Relaxed structures: I4/mmm In(110) on Pmn21 Ag3PS4(110)

6 cells of In(110) on 1 of Ag3PS4(110), with [1-11] along [001]; the film is strained by +2.4% and −2.4% in the plane and +0.4% along its normal. The learned potential PET-MAD placed the film on the substrate, for up to three pairs of terminations. DFT then relaxed up to 6 Å on each side of the interface, with the rest of the substrate held and the rest of the film rigid, and the same atoms of each slab alone.

The interface (Ag30In30P10S40), relaxed in r2SCAN+rVV10:
110
Lattice="6.4887 0 0 0 10.2028 0 0 0 50.4" pbc="T T F"
S 2.796 2.796 7.5
S 5.881 5.704 8.004
Ag 0.504 3.482 8.097
Ag 3.563 4.923 8.507
S 2.809 9.901 8.527
S 5.54 1.504 8.815
P 3.485 1.573 8.989
Ag 0.564 9.786 9.51
P 0.024 6.141 9.896
S 2.07 6.284 9.955
S 5.683 7.964 10.396
Ag 3.175 8.554 10.556
S 2.875 2.144 10.905
Ag 0.364 2.407 10.881
S 5.83 4.733 11.248
Ag 3.256 4.637 11.531
Ag 6.468 8.892 12.593
S 2.545 8.57 12.948
Ag 3.581 0.639 12.954
S 6.021 1.161 12.998
Ag 0.337 5.295 13.445
S 2.776 5.39 13.961
P 3.411 7.319 14.327
S 5.451 7.331 14.314
P 0.167 1.714 14.883
S 2.207 1.702 14.896
S 6.021 3.643 15.249
Ag 3.581 3.738 15.765
S 2.776 7.871 16.211
S 5.789 0.463 16.262
Ag 0.337 8.394 16.256
Ag 3.223 0.141 16.617
Ag 6.468 4.287 17.67
S 2.545 3.965 18.025
Ag 3.581 6.236 18.031
S 6.021 6.759 18.076
Ag 0.337 0.69 18.522
S 2.776 0.785 19.038
P 3.411 2.714 19.404
S 5.451 2.725 19.392
P 0.167 7.311 19.96
S 2.207 7.3 19.973
S 6.021 9.24 20.326
Ag 3.581 9.335 20.842
S 2.776 3.266 21.289
Ag 0.337 3.789 21.333
S 5.789 6.06 21.339
Ag 3.223 5.738 21.694
Ag 6.468 9.884 22.747
Ag 3.581 1.631 23.109
S 2.545 9.562 23.102
S 6.021 2.154 23.153
Ag 0.337 6.287 23.599
S 2.776 6.382 24.115
P 3.411 8.311 24.482
S 5.451 8.323 24.469
P 0.167 2.706 25.037
S 2.207 2.694 25.05
S 6.021 4.635 25.404
Ag 3.581 4.73 25.919
S 5.789 1.455 26.416
S 2.776 8.864 26.366
Ag 0.337 9.386 26.41
Ag 3.234 1.123 26.746
Ag 6.405 4.971 27.935
S 2.493 4.933 28.133
S 6.02 7.576 28.051
Ag 3.535 7.206 28.189
Ag 0.187 1.984 28.738
S 2.668 1.715 29.154
P 3.221 3.66 29.581
S 5.257 3.821 29.881
P 0.004 8.31 29.902
S 2.08 8.417 30.026
S 5.663 10.185 30.133
S 2.263 4.204 31.316
S 5.701 7.054 31.322
Ag 3.044 0.257 31.415
Ag 2.927 6.71 31.807
In 0.359 1.017 32.486
Ag 5.974 3.661 32.57
In 3.52 2.32 33.229
In 4.962 8.847 33.294
In 1.9 8.853 33.633
In 0.966 5.845 33.806
In 4.286 5.527 34.015
In 6.058 3.354 35.613
In 5.949 0.303 35.892
In 2.696 0.658 35.95
In 2.656 3.885 36.015
In 5.956 7.318 36.068
In 2.747 7.352 36.171
In 1.096 2.228 38.366
In 4.34 2.228 38.366
In 1.096 5.629 38.366
In 4.34 5.629 38.366
In 1.096 9.03 38.366
In 4.34 9.03 38.366
In 2.719 0.522 40.71
In 5.964 0.522 40.71
In 2.719 3.923 40.71
In 5.964 3.923 40.71
In 2.719 7.324 40.71
In 5.964 7.324 40.71
In 1.097 2.227 43.056
In 4.342 2.227 43.056
In 1.097 5.627 43.056
In 4.342 5.627 43.056
In 1.097 9.028 43.056
In 4.342 9.028 43.056

The strained slab of I4/mmm In(110) alone (In30), relaxed in r2SCAN+rVV10:
30
Lattice="6.4887 0 0 0 10.2028 0 0 0 22.4" pbc="T T F"
In 1.079 2.164 6.515
In 4.327 2.163 6.518
In 1.089 5.561 6.518
In 4.337 5.573 6.521
In 1.095 8.952 6.529
In 4.34 8.967 6.526
In 2.712 0.464 8.867
In 5.959 0.463 8.865
In 2.706 3.859 8.865
In 5.947 3.863 8.865
In 2.718 7.254 8.867
In 5.962 7.261 8.876
In 1.086 2.184 11.195
In 4.33 2.184 11.195
In 1.086 5.585 11.195
In 4.33 5.585 11.195
In 1.086 8.986 11.195
In 4.33 8.986 11.195
In 2.709 0.478 13.54
In 5.953 0.478 13.54
In 2.709 3.879 13.54
In 5.953 3.879 13.54
In 2.709 7.28 13.54
In 5.953 7.28 13.54
In 1.087 2.183 15.885
In 4.331 2.183 15.885
In 1.087 5.583 15.885
In 4.331 5.583 15.885
In 1.087 8.984 15.885
In 4.331 8.984 15.885
